Relaxed structures from a DFT study of an adlayer of OH on Hf/N-terminated HfN(100)

They can include metastable forms and reference structures, such as a clean host or a free molecule. Learned potentials proposed many of the starting structures, and made any amorphous part.

A slab (H8Hf40N40O8), relaxed in rev-vdW-DF2 with the first 40 atoms held:
96
Lattice="10.1277 0 0 0 10.1277 0 0 0 22.5" pbc="T T F"
N 0.01 0 6
Hf 5.074 0 6
N 3.048 1.013 6
Hf 8.112 1.013 6
Hf 1.023 2.026 6
N 6.087 2.026 6
Hf 4.061 3.038 6
N 9.125 3.038 6
N 2.035 4.051 6
Hf 7.099 4.051 6
Hf 0.01 5.064 6
N 5.074 5.064 6
Hf 3.048 6.077 6
N 8.112 6.077 6
N 1.023 7.089 6
Hf 6.087 7.089 6
N 4.061 8.102 6
Hf 9.125 8.102 6
Hf 2.035 9.115 6
N 7.099 9.115 6
Hf 0.01 0 8.265
N 5.074 0 8.265
Hf 3.048 1.013 8.265
N 8.112 1.013 8.265
N 1.023 2.026 8.265
Hf 6.087 2.026 8.265
N 4.061 3.038 8.265
Hf 9.125 3.038 8.265
Hf 2.035 4.051 8.265
N 7.099 4.051 8.265
N 0.01 5.064 8.265
Hf 5.074 5.064 8.265
N 3.048 6.077 8.265
Hf 8.112 6.077 8.265
Hf 1.023 7.089 8.265
N 6.087 7.089 8.265
Hf 4.061 8.102 8.265
N 9.125 8.102 8.265
N 2.035 9.115 8.265
Hf 7.099 9.115 8.265
Hf 8.111 1.01 10.513
Hf 0.988 2.031 10.496
Hf 4.071 3.072 10.494
Hf 7.093 4.013 10.494
Hf 0.051 5.053 10.494
Hf 3.05 6.075 10.513
Hf 6.048 7.099 10.492
Hf 9.136 8.136 10.492
Hf 2.027 9.074 10.496
Hf 5.107 10.117 10.494
N 0.014 0.001 10.613
N 3.048 1.01 10.63
N 6.082 2.024 10.613
N 9.123 3.04 10.613
N 2.039 4.045 10.618
N 5.078 5.064 10.612
N 8.115 6.076 10.625
N 1.02 7.085 10.617
N 4.06 8.106 10.618
N 7.101 9.109 10.607
N 5.067 0.014 12.738
Hf 3.047 1.011 12.707
N 8.1 1.004 12.725
N 1.029 2.008 12.728
N 4.055 3.021 12.737
N 7.117 4.069 12.721
N 10.125 5.066 12.745
Hf 8.114 6.079 12.703
N 6.106 7.077 12.721
N 9.114 8.094 12.723
N 2.044 9.126 12.747
N 3.057 6.074 12.752
Hf 6.087 2.013 13.009
Hf 9.134 3.046 12.999
Hf 2.053 4.039 13.02
Hf 5.093 5.065 12.996
Hf 1.014 7.074 13.02
Hf 4.05 8.102 13.023
Hf 7.096 9.099 12.994
Hf 0.014 10.116 13.005
O 1.912 3.958 14.942
O 0.918 7.236 14.943
O 10.092 0.115 14.972
O 6.076 2.272 14.955
O 9.003 2.952 14.968
O 5.149 5.044 14.96
O 4.282 8.184 14.954
O 7.126 9.048 14.957
H 9.91 0.972 15.407
H 8.13 2.773 15.377
H 5.685 3.065 15.378
H 5.074 8.5 15.431
H 7.842 9.357 15.538
H 1.242 3.985 15.641
H 4.703 5.65 15.575
H 0.861 7.95 15.596

A slab (H8Hf40N40O8), relaxed in rev-vdW-DF2 with the first 40 atoms held:
96
Lattice="10.1277 0 0 0 10.1277 0 0 0 22.5" pbc="T T F"
N 0.01 0 6
Hf 5.074 0 6
N 3.048 1.013 6
Hf 8.112 1.013 6
Hf 1.023 2.026 6
N 6.087 2.026 6
Hf 4.061 3.038 6
N 9.125 3.038 6
N 2.035 4.051 6
Hf 7.099 4.051 6
Hf 0.01 5.064 6
N 5.074 5.064 6
Hf 3.048 6.077 6
N 8.112 6.077 6
N 1.023 7.089 6
Hf 6.087 7.089 6
N 4.061 8.102 6
Hf 9.125 8.102 6
Hf 2.035 9.115 6
N 7.099 9.115 6
Hf 0.01 0 8.265
N 5.074 0 8.265
Hf 3.048 1.013 8.265
N 8.112 1.013 8.265
N 1.023 2.026 8.265
Hf 6.087 2.026 8.265
N 4.061 3.038 8.265
Hf 9.125 3.038 8.265
Hf 2.035 4.051 8.265
N 7.099 4.051 8.265
N 0.01 5.064 8.265
Hf 5.074 5.064 8.265
N 3.048 6.077 8.265
Hf 8.112 6.077 8.265
Hf 1.023 7.089 8.265
N 6.087 7.089 8.265
Hf 4.061 8.102 8.265
N 9.125 8.102 8.265
N 2.035 9.115 8.265
Hf 7.099 9.115 8.265
Hf 8.116 1.014 10.513
Hf 0.99 2.035 10.493
Hf 4.075 3.072 10.494
Hf 7.093 4.014 10.496
Hf 0.051 5.053 10.494
Hf 3.052 6.078 10.514
Hf 6.054 7.099 10.493
Hf 9.139 8.136 10.494
Hf 2.029 9.078 10.496
Hf 5.115 10.117 10.494
N 0.016 0.002 10.614
N 3.051 1.012 10.627
N 6.086 2.024 10.611
N 9.125 3.042 10.614
N 2.04 4.046 10.612
N 5.079 5.066 10.614
N 8.115 6.075 10.627
N 1.022 7.088 10.611
N 4.061 8.106 10.614
N 7.104 9.11 10.613
N 5.073 0.007 12.744
Hf 3.053 1.014 12.705
N 8.117 1.013 12.74
N 1.038 2.011 12.745
N 4.054 3.017 12.72
N 7.107 4.076 12.728
N 0.009 5.071 12.743
N 3.053 6.077 12.74
Hf 8.117 6.078 12.705
N 6.102 7.076 12.745
N 9.118 8.081 12.719
N 2.043 9.139 12.728
Hf 0.024 0.002 12.998
Hf 6.089 2.011 13.017
Hf 9.133 3.052 13.015
Hf 2.055 4.04 13.005
Hf 5.088 5.066 12.998
Hf 1.026 7.075 13.017
Hf 4.069 8.116 13.015
Hf 7.119 9.103 13.004
O 6.045 2.224 14.959
O 9.034 3.126 14.962
O 2.006 4.011 14.956
O 4.97 4.917 14.955
O 0.982 7.288 14.959
O 3.97 8.188 14.962
O 7.073 9.075 14.955
O 10.031 9.98 14.955
H 5.68 3.048 15.349
H 0.618 8.112 15.349
H 8.287 2.837 15.516
H 4.151 4.921 15.482
H 3.22 7.9 15.514
H 9.208 9.977 15.477
H 1.264 3.904 15.575
H 6.333 8.967 15.575

A slab (H8Hf40N40O8), relaxed in rev-vdW-DF2 with the first 40 atoms held:
96
Lattice="10.1277 0 0 0 10.1277 0 0 0 22.5" pbc="T T F"
N 0.01 0 6
Hf 5.074 0 6
N 3.048 1.013 6
Hf 8.112 1.013 6
Hf 1.023 2.026 6
N 6.087 2.026 6
Hf 4.061 3.038 6
N 9.125 3.038 6
N 2.035 4.051 6
Hf 7.099 4.051 6
Hf 0.01 5.064 6
N 5.074 5.064 6
Hf 3.048 6.077 6
N 8.112 6.077 6
N 1.023 7.089 6
Hf 6.087 7.089 6
N 4.061 8.102 6
Hf 9.125 8.102 6
Hf 2.035 9.115 6
N 7.099 9.115 6
Hf 0.01 0 8.265
N 5.074 0 8.265
Hf 3.048 1.013 8.265
N 8.112 1.013 8.265
N 1.023 2.026 8.265
Hf 6.087 2.026 8.265
N 4.061 3.038 8.265
Hf 9.125 3.038 8.265
Hf 2.035 4.051 8.265
N 7.099 4.051 8.265
N 0.01 5.064 8.265
Hf 5.074 5.064 8.265
N 3.048 6.077 8.265
Hf 8.112 6.077 8.265
Hf 1.023 7.089 8.265
N 6.087 7.089 8.265
Hf 4.061 8.102 8.265
N 9.125 8.102 8.265
N 2.035 9.115 8.265
Hf 7.099 9.115 8.265
Hf 8.079 1.029 10.491
Hf 1.007 2.078 10.478
Hf 4.088 3.069 10.495
Hf 7.113 4.054 10.516
Hf 0.018 5.071 10.514
Hf 3.053 6.071 10.517
Hf 6.081 7.083 10.515
Hf 9.104 8.068 10.492
Hf 2.058 9.062 10.479
Hf 5.111 10.108 10.493
N 0.013 0.001 10.619
N 3.049 1.011 10.621
N 6.087 2.031 10.612
N 9.125 3.041 10.612
N 2.042 4.053 10.613
N 5.081 5.064 10.623
N 8.111 6.075 10.62
N 1.022 7.087 10.612
N 4.066 8.098 10.618
N 7.103 9.109 10.613
N 5.068 0.004 12.742
Hf 3.048 1.012 12.696
N 8.125 1.007 12.726
N 1.035 2.002 12.74
N 4.057 3.011 12.716
N 7.112 4.055 12.747
N 0.02 5.066 12.744
N 3.051 6.072 12.736
N 9.135 8.126 12.718
N 2.024 9.139 12.729
Hf 0.009 10.127 12.694
N 6.086 7.084 12.751
Hf 6.088 2.01 13.005
Hf 9.138 3.028 13.007
Hf 2.051 4.047 13.006
Hf 5.086 5.063 13.019
Hf 8.127 6.07 13.018
Hf 1.034 7.104 13.008
Hf 4.07 8.113 13.03
Hf 7.119 9.107 13.005
O 3.809 8.151 14.948
O 6.05 2.126 14.968
O 9.18 2.951 14.963
O 2.009 3.936 14.962
O 4.892 4.872 14.959
O 8.119 6.27 14.96
O 0.939 7.201 14.964
O 7.101 9.194 14.953
H 5.698 2.937 15.391
H 1.227 3.748 15.512
H 4.053 4.795 15.452
H 0.165 6.903 15.478
H 7.622 6.912 15.497
H 3.05 7.877 15.495
H 8.43 2.838 15.571
H 6.692 9.814 15.579

A slab (H10Hf40N40O10), relaxed in rev-vdW-DF2 with the first 40 atoms held:
100
Lattice="10.1277 0 0 0 10.1277 0 0 0 22.5" pbc="T T F"
N 0.01 0 6
Hf 5.074 0 6
N 3.048 1.013 6
Hf 8.112 1.013 6
Hf 1.023 2.026 6
N 6.087 2.026 6
Hf 4.061 3.038 6
N 9.125 3.038 6
N 2.035 4.051 6
Hf 7.099 4.051 6
Hf 0.01 5.064 6
N 5.074 5.064 6
Hf 3.048 6.077 6
N 8.112 6.077 6
N 1.023 7.089 6
Hf 6.087 7.089 6
N 4.061 8.102 6
Hf 9.125 8.102 6
Hf 2.035 9.115 6
N 7.099 9.115 6
Hf 0.01 0 8.265
N 5.074 0 8.265
Hf 3.048 1.013 8.265
N 8.112 1.013 8.265
N 1.023 2.026 8.265
Hf 6.087 2.026 8.265
N 4.061 3.038 8.265
Hf 9.125 3.038 8.265
Hf 2.035 4.051 8.265
N 7.099 4.051 8.265
N 0.01 5.064 8.265
Hf 5.074 5.064 8.265
N 3.048 6.077 8.265
Hf 8.112 6.077 8.265
Hf 1.023 7.089 8.265
N 6.087 7.089 8.265
Hf 4.061 8.102 8.265
N 9.125 8.102 8.265
N 2.035 9.115 8.265
Hf 7.099 9.115 8.265
Hf 5.076 -0.001 10.514
Hf 8.114 1.013 10.517
Hf 1.024 2.024 10.514
Hf 4.062 3.039 10.512
Hf 7.101 4.049 10.515
Hf 0.012 5.059 10.515
Hf 3.049 6.078 10.514
Hf 6.091 7.091 10.514
Hf 9.129 8.101 10.514
Hf 2.037 9.114 10.513
N 3.049 1.013 10.615
N 6.088 2.023 10.603
N 9.127 3.038 10.603
N 2.037 4.05 10.61
N 5.074 5.064 10.603
N 8.114 6.075 10.597
N 1.024 7.09 10.605
N 4.064 8.102 10.609
N 7.099 9.116 10.608
N 0.011 10.126 10.612
N 5.076 -0.001 12.741
N 8.117 1.018 12.723
N 1.012 2.026 12.735
N 4.071 3.05 12.736
N 7.093 4.055 12.683
N 0.003 5.063 12.719
N 3.056 6.08 12.712
N 6.101 7.08 12.711
N 9.123 8.088 12.717
N 2.037 9.108 12.736
Hf 3.048 1.01 13.018
Hf 6.076 2.033 13.031
Hf 9.122 3.025 13.021
Hf 2.04 4.041 13.035
Hf 5.08 5.076 12.996
Hf 8.124 6.074 13.02
Hf 1.034 7.078 13.013
Hf 4.064 8.111 13.03
Hf 7.113 9.117 13.016
Hf 0.025 10.121 13.031
O 2.96 1.067 14.918
O 1.983 4.258 14.949
O 6.204 2.201 14.963
O 8.953 3.175 14.96
O 5.17 5.106 14.976
O 7.973 5.918 14.961
O 0.99 7.073 14.957
O 4.213 7.923 14.954
O 7.098 9.16 14.962
O 9.934 10.005 14.956
H 7.066 2.385 15.392
H 8.829 4.053 15.381
H 7.093 5.785 15.372
H 9.096 9.863 15.438
H 5.124 4.272 15.482
H 1.702 5.022 15.485
H 4.337 7.099 15.461
H 0.738 7.794 15.559
H 6.338 9.074 15.562
H 2.582 1.307 15.774

A slab (H10Hf40N40O10), relaxed in rev-vdW-DF2 with the first 40 atoms held:
100
Lattice="10.1277 0 0 0 10.1277 0 0 0 22.5" pbc="T T F"
N 0.01 0 6
Hf 5.074 0 6
N 3.048 1.013 6
Hf 8.112 1.013 6
Hf 1.023 2.026 6
N 6.087 2.026 6
Hf 4.061 3.038 6
N 9.125 3.038 6
N 2.035 4.051 6
Hf 7.099 4.051 6
Hf 0.01 5.064 6
N 5.074 5.064 6
Hf 3.048 6.077 6
N 8.112 6.077 6
N 1.023 7.089 6
Hf 6.087 7.089 6
N 4.061 8.102 6
Hf 9.125 8.102 6
Hf 2.035 9.115 6
N 7.099 9.115 6
Hf 0.01 0 8.265
N 5.074 0 8.265
Hf 3.048 1.013 8.265
N 8.112 1.013 8.265
N 1.023 2.026 8.265
Hf 6.087 2.026 8.265
N 4.061 3.038 8.265
Hf 9.125 3.038 8.265
Hf 2.035 4.051 8.265
N 7.099 4.051 8.265
N 0.01 5.064 8.265
Hf 5.074 5.064 8.265
N 3.048 6.077 8.265
Hf 8.112 6.077 8.265
Hf 1.023 7.089 8.265
N 6.087 7.089 8.265
Hf 4.061 8.102 8.265
N 9.125 8.102 8.265
N 2.035 9.115 8.265
Hf 7.099 9.115 8.265
Hf 8.113 1.01 10.514
Hf 1.023 2.027 10.514
Hf 4.064 3.038 10.516
Hf 7.101 4.047 10.515
Hf 0.011 5.063 10.512
Hf 3.056 6.077 10.517
Hf 6.091 7.087 10.515
Hf 9.128 8.102 10.511
Hf 2.039 9.117 10.513
Hf 5.075 10.124 10.514
N 0.011 0.001 10.604
N 3.05 1.011 10.599
N 6.088 2.024 10.6
N 9.125 3.039 10.607
N 2.037 4.052 10.606
N 5.076 5.063 10.607
N 8.114 6.077 10.614
N 1.025 7.088 10.606
N 4.063 8.1 10.614
N 7.101 9.113 10.609
N 8.108 1.015 12.713
N 1.028 2.036 12.71
N 4.067 3.026 12.696
N 7.1 4.049 12.725
N 0.015 5.066 12.731
N 3.052 6.071 12.727
N 6.093 7.081 12.746
N 9.133 8.103 12.729
N 2.031 9.123 12.712
N 5.069 10.126 12.722
Hf 3.043 1.025 13.011
Hf 6.088 2.009 13.026
Hf 9.129 3.024 13.021
Hf 2.036 4.061 13.024
Hf 5.09 5.057 13.024
Hf 8.13 6.069 13.012
Hf 1.034 7.098 12.998
Hf 4.069 8.112 13.04
Hf 7.109 9.103 13.02
Hf 0.013 10.122 13.035
O 10.05 0.208 14.939
O 1.038 7.093 14.949
O 6.971 9.193 14.943
O 3.02 1.042 14.959
O 6.077 2.049 14.965
O 9.133 3.122 14.958
O 2.212 3.868 14.958
O 4.955 4.914 14.964
O 8.119 6.118 14.97
O 3.777 8.117 14.958
H 2.329 3.006 15.408
H 4.092 4.748 15.398
H 2.985 7.761 15.411
H 9.793 0.933 15.533
H 5.834 2.814 15.516
H 3.209 0.295 15.554
H 8.914 3.857 15.555
H 7.541 6.619 15.57
H 0.309 6.92 15.569
H 6.691 9.895 15.554

A slab (H10Hf40N40O10), relaxed in rev-vdW-DF2 with the first 40 atoms held:
100
Lattice="10.1277 0 0 0 10.1277 0 0 0 22.5" pbc="T T F"
N 0.01 0 6
Hf 5.074 0 6
N 3.048 1.013 6
Hf 8.112 1.013 6
Hf 1.023 2.026 6
N 6.087 2.026 6
Hf 4.061 3.038 6
N 9.125 3.038 6
N 2.035 4.051 6
Hf 7.099 4.051 6
Hf 0.01 5.064 6
N 5.074 5.064 6
Hf 3.048 6.077 6
N 8.112 6.077 6
N 1.023 7.089 6
Hf 6.087 7.089 6
N 4.061 8.102 6
Hf 9.125 8.102 6
Hf 2.035 9.115 6
N 7.099 9.115 6
Hf 0.01 0 8.265
N 5.074 0 8.265
Hf 3.048 1.013 8.265
N 8.112 1.013 8.265
N 1.023 2.026 8.265
Hf 6.087 2.026 8.265
N 4.061 3.038 8.265
Hf 9.125 3.038 8.265
Hf 2.035 4.051 8.265
N 7.099 4.051 8.265
N 0.01 5.064 8.265
Hf 5.074 5.064 8.265
N 3.048 6.077 8.265
Hf 8.112 6.077 8.265
Hf 1.023 7.089 8.265
N 6.087 7.089 8.265
Hf 4.061 8.102 8.265
N 9.125 8.102 8.265
N 2.035 9.115 8.265
Hf 7.099 9.115 8.265
Hf 5.081 0 10.516
Hf 8.116 1.011 10.516
Hf 1.026 2.025 10.512
Hf 4.066 3.041 10.515
Hf 7.103 4.048 10.514
Hf 0.013 5.06 10.514
Hf 3.05 6.08 10.515
Hf 6.091 7.086 10.516
Hf 9.13 8.102 10.515
Hf 2.039 9.117 10.51
N 0.014 0.002 10.612
N 3.051 1.012 10.608
N 6.089 2.025 10.612
N 9.126 3.036 10.611
N 2.039 4.053 10.602
N 5.074 5.062 10.604
N 8.117 6.077 10.605
N 1.022 7.089 10.605
N 4.066 8.104 10.602
N 7.101 9.113 10.608
N 8.113 1.004 12.731
N 1.033 2.037 12.726
N 4.056 3.046 12.721
N 7.098 4.057 12.734
N 0.008 5.054 12.711
N 3.045 6.097 12.702
N 6.098 7.067 12.704
N 9.133 8.109 12.722
N 2.042 9.111 12.741
N 5.08 10.118 12.719
Hf 3.061 1.021 13.013
Hf 6.098 2.027 13.038
Hf 9.136 3.028 13.025
Hf 2.04 4.045 13.019
Hf 5.08 5.075 13.02
Hf 8.124 6.062 13.011
Hf 1.037 7.087 13.016
Hf 4.064 8.115 13.018
Hf 7.116 9.11 13.024
Hf 0.024 10.124 13.024
O 10.086 0.147 14.949
O 5.862 1.954 14.943
O 8.986 3.098 14.946
O 3.036 0.992 14.954
O 2.071 4.255 14.956
O 4.863 5.128 14.96
O 8.129 6.24 14.962
O 0.88 6.931 14.955
O 4.196 7.958 14.956
O 6.96 8.935 14.963
H 4.115 4.674 15.401
H 1.662 5.036 15.386
H 0.016 6.845 15.407
H 7.699 7.013 15.386
H 4.344 7.085 15.378
H 6.088 8.853 15.402
H 5.104 1.697 15.499
H 2.35 0.705 15.579
H 9.581 0.697 15.571
H 8.512 3.6 15.627

A slab (H10Hf40N40O10), relaxed in rev-vdW-DF2 with the first 40 atoms held:
100
Lattice="10.1277 0 0 0 10.1277 0 0 0 22.5" pbc="T T F"
N 0.01 0 6
Hf 5.074 0 6
N 3.048 1.013 6
Hf 8.112 1.013 6
Hf 1.023 2.026 6
N 6.087 2.026 6
Hf 4.061 3.038 6
N 9.125 3.038 6
N 2.035 4.051 6
Hf 7.099 4.051 6
Hf 0.01 5.064 6
N 5.074 5.064 6
Hf 3.048 6.077 6
N 8.112 6.077 6
N 1.023 7.089 6
Hf 6.087 7.089 6
N 4.061 8.102 6
Hf 9.125 8.102 6
Hf 2.035 9.115 6
N 7.099 9.115 6
Hf 0.01 0 8.265
N 5.074 0 8.265
Hf 3.048 1.013 8.265
N 8.112 1.013 8.265
N 1.023 2.026 8.265
Hf 6.087 2.026 8.265
N 4.061 3.038 8.265
Hf 9.125 3.038 8.265
Hf 2.035 4.051 8.265
N 7.099 4.051 8.265
N 0.01 5.064 8.265
Hf 5.074 5.064 8.265
N 3.048 6.077 8.265
Hf 8.112 6.077 8.265
Hf 1.023 7.089 8.265
N 6.087 7.089 8.265
Hf 4.061 8.102 8.265
N 9.125 8.102 8.265
N 2.035 9.115 8.265
Hf 7.099 9.115 8.265
Hf 5.081 -0.001 10.517
Hf 8.117 1.01 10.514
Hf 1.028 2.025 10.512
Hf 4.066 3.039 10.512
Hf 7.105 4.048 10.516
Hf 0.012 5.06 10.516
Hf 3.052 6.075 10.512
Hf 6.093 7.089 10.516
Hf 9.128 8.099 10.514
Hf 2.04 9.111 10.513
N 0.013 0 10.613
N 3.05 1.011 10.608
N 6.089 2.024 10.606
N 9.129 3.036 10.605
N 2.038 4.052 10.609
N 5.076 5.062 10.603
N 8.115 6.075 10.611
N 1.024 7.088 10.608
N 4.064 8.103 10.603
N 7.103 9.113 10.604
N 5.073 0.005 12.702
N 8.121 1.006 12.733
N 1.039 2.028 12.729
N 4.055 3.042 12.722
N 7.098 4.041 12.71
N 0.01 5.061 12.722
N 3.058 6.088 12.716
N 6.087 7.084 12.715
N 9.131 8.098 12.732
N 2.037 9.109 12.721
Hf 3.065 1.012 12.997
Hf 6.095 2.027 13.04
Hf 9.134 3.025 13.019
Hf 2.046 4.047 13.027
Hf 5.085 5.065 13.005
Hf 8.123 6.069 13.039
Hf 1.03 7.081 13.01
Hf 4.072 8.095 13.03
Hf 7.113 9.116 13.029
Hf 0.027 10.118 13.01
O 5.853 1.991 14.942
O 6.981 9.059 14.946
O 0.001 0.096 14.962
O 2.969 0.942 14.968
O 9.037 3.068 14.95
O 2.043 4.292 14.955
O 5.05 5.164 14.951
O 7.89 5.907 14.961
O 0.91 7.074 14.951
O 4.058 8.329 14.963
H 1.606 5.015 15.444
H 7.032 5.791 15.418
H 3.651 9.116 15.381
H 9.519 0.59 15.538
H 2.121 0.961 15.451
H 8.692 3.777 15.521
H 4.289 5.009 15.538
H 6.227 8.808 15.507
H 5.117 1.829 15.554
H 0.463 7.649 15.593

A slab (H11Hf40N40O11), relaxed in rev-vdW-DF2 with the first 40 atoms held:
102
Lattice="10.1277 0 0 0 10.1277 0 0 0 22.5" pbc="T T F"
N 0.01 0 6
Hf 5.074 0 6
N 3.048 1.013 6
Hf 8.112 1.013 6
Hf 1.023 2.026 6
N 6.087 2.026 6
Hf 4.061 3.038 6
N 9.125 3.038 6
N 2.035 4.051 6
Hf 7.099 4.051 6
Hf 0.01 5.064 6
N 5.074 5.064 6
Hf 3.048 6.077 6
N 8.112 6.077 6
N 1.023 7.089 6
Hf 6.087 7.089 6
N 4.061 8.102 6
Hf 9.125 8.102 6
Hf 2.035 9.115 6
N 7.099 9.115 6
Hf 0.01 0 8.265
N 5.074 0 8.265
Hf 3.048 1.013 8.265
N 8.112 1.013 8.265
N 1.023 2.026 8.265
Hf 6.087 2.026 8.265
N 4.061 3.038 8.265
Hf 9.125 3.038 8.265
Hf 2.035 4.051 8.265
N 7.099 4.051 8.265
N 0.01 5.064 8.265
Hf 5.074 5.064 8.265
N 3.048 6.077 8.265
Hf 8.112 6.077 8.265
Hf 1.023 7.089 8.265
N 6.087 7.089 8.265
Hf 4.061 8.102 8.265
N 9.125 8.102 8.265
N 2.035 9.115 8.265
Hf 7.099 9.115 8.265
Hf 5.081 0.008 10.508
Hf 4.051 3.033 10.519
Hf 10.119 5.027 10.532
Hf 3.051 6.071 10.496
Hf 6.099 7.079 10.502
Hf 9.128 8.136 10.515
Hf 2.04 9.147 10.502
N 0.018 0.002 10.623
N 3.046 1.019 10.641
Hf 8.129 1.027 10.572
Hf 0.985 2.019 10.582
N 6.078 2.027 10.647
N 9.121 3.034 10.574
Hf 7.12 4.017 10.552
N 2.026 4.054 10.604
N 5.072 5.065 10.604
N 8.115 6.075 10.601
N 1.027 7.091 10.633
N 4.075 8.092 10.587
N 7.095 9.109 10.583
N 2.098 9.092 12.628
N 8.048 0.958 12.699
N 0.998 2.037 12.742
N 4.028 3.072 12.653
N 7.121 4.068 12.725
N 0.027 5.114 12.743
N 6.11 7.071 12.732
N 9.09 8.127 12.651
N 5.089 10.104 12.655
N 3.03 6.09 12.751
Hf 8.14 6.057 12.945
Hf 1.044 7.117 12.876
Hf 2.005 4.061 12.997
Hf 5.075 5.071 12.985
Hf 4.075 8.097 12.97
Hf 7.121 9.104 12.976
Hf 3.091 1.014 13.121
Hf 5.991 1.991 13.125
Hf 0.193 10.05 13.33
Hf 8.984 2.824 13.574
O 1.874 0.495 14.743
O 4.527 1.458 14.662
O 0.623 8.202 14.661
O 7.157 2.406 14.79
O 9.479 1.059 14.854
O 5.037 4.811 14.935
O 8.291 6.191 14.937
O 4.065 8.359 14.908
O 7.14 9.207 14.945
O 2.247 3.975 14.96
H 9.947 7.853 15.102
H 2.213 9.826 15.205
H 4.24 2.174 15.262
O 9.611 3.69 15.26
H 6.862 3.149 15.353
H 9.284 4.603 15.432
H 4.184 4.708 15.407
H 7.502 9.961 15.447
H 10.123 1.308 15.545
H 1.401 3.845 15.452
H 7.668 6.655 15.524
H 4.774 8.741 15.455

A slab (H11Hf40N40O11), relaxed in rev-vdW-DF2 with the first 40 atoms held:
102
Lattice="10.1277 0 0 0 10.1277 0 0 0 22.5" pbc="T T F"
N 0.01 0 6
Hf 5.074 0 6
N 3.048 1.013 6
Hf 8.112 1.013 6
Hf 1.023 2.026 6
N 6.087 2.026 6
Hf 4.061 3.038 6
N 9.125 3.038 6
N 2.035 4.051 6
Hf 7.099 4.051 6
Hf 0.01 5.064 6
N 5.074 5.064 6
Hf 3.048 6.077 6
N 8.112 6.077 6
N 1.023 7.089 6
Hf 6.087 7.089 6
N 4.061 8.102 6
Hf 9.125 8.102 6
Hf 2.035 9.115 6
N 7.099 9.115 6
Hf 0.01 0 8.265
N 5.074 0 8.265
Hf 3.048 1.013 8.265
N 8.112 1.013 8.265
N 1.023 2.026 8.265
Hf 6.087 2.026 8.265
N 4.061 3.038 8.265
Hf 9.125 3.038 8.265
Hf 2.035 4.051 8.265
N 7.099 4.051 8.265
N 0.01 5.064 8.265
Hf 5.074 5.064 8.265
N 3.048 6.077 8.265
Hf 8.112 6.077 8.265
Hf 1.023 7.089 8.265
N 6.087 7.089 8.265
Hf 4.061 8.102 8.265
N 9.125 8.102 8.265
N 2.035 9.115 8.265
Hf 7.099 9.115 8.265
Hf 5.082 0.018 10.511
Hf 8.135 1.018 10.543
Hf 4.03 3.047 10.539
Hf 7.111 4.016 10.53
Hf 10.123 5.041 10.524
Hf 3.026 6.076 10.508
Hf 6.094 7.082 10.495
Hf 9.151 8.117 10.527
Hf 2.036 9.127 10.52
Hf 1.007 2.021 10.568
N 9.121 3.028 10.609
N 5.071 5.066 10.596
N 8.104 6.076 10.587
N 1.023 7.087 10.64
N 4.077 8.102 10.577
N 7.105 9.107 10.593
N 0.02 10.126 10.631
N 3.059 1.017 10.657
N 6.075 2.032 10.667
N 2.014 4.061 10.661
N 8.067 0.981 12.697
N 1.036 2.017 12.684
N 3.974 3.114 12.719
N 7.099 4.065 12.684
N 10.08 5.099 12.671
N 3.088 6.111 12.659
N 6.097 7.079 12.719
N 9.12 8.104 12.67
N 2.096 9.059 12.652
N 5.105 10.097 12.667
Hf 5.024 5.062 12.943
Hf 8.104 6.029 12.942
Hf 4.089 8.098 12.936
Hf 7.137 9.095 12.955
Hf 3.151 1.062 13.098
Hf 6.094 2.023 13.12
Hf 1.851 4.128 13.138
Hf 1.029 7.098 13.083
Hf 0.216 10.071 13.297
Hf 9.081 2.811 13.397
O 1.956 0.602 14.728
O 4.682 1.476 14.663
O 1.591 5.763 14.694
O 0.592 8.429 14.727
O 9.515 1.12 14.802
O 7.354 2.611 14.786
O 0.516 3.487 14.76
O 4.983 4.851 14.93
O 8.171 6.161 14.922
O 4.061 8.18 14.918
O 7.208 9.129 14.946
H 7.005 3.452 15.147
H 2.401 6.093 15.131
H 9.956 8.116 15.249
H 2.243 9.938 15.228
H 4.479 2.181 15.307
H 0.387 4.311 15.275
H 0.103 1.42 15.398
H 7.801 6.918 15.413
H 4.758 8.605 15.45
H 7.559 9.882 15.455
H 5.213 5.52 15.594
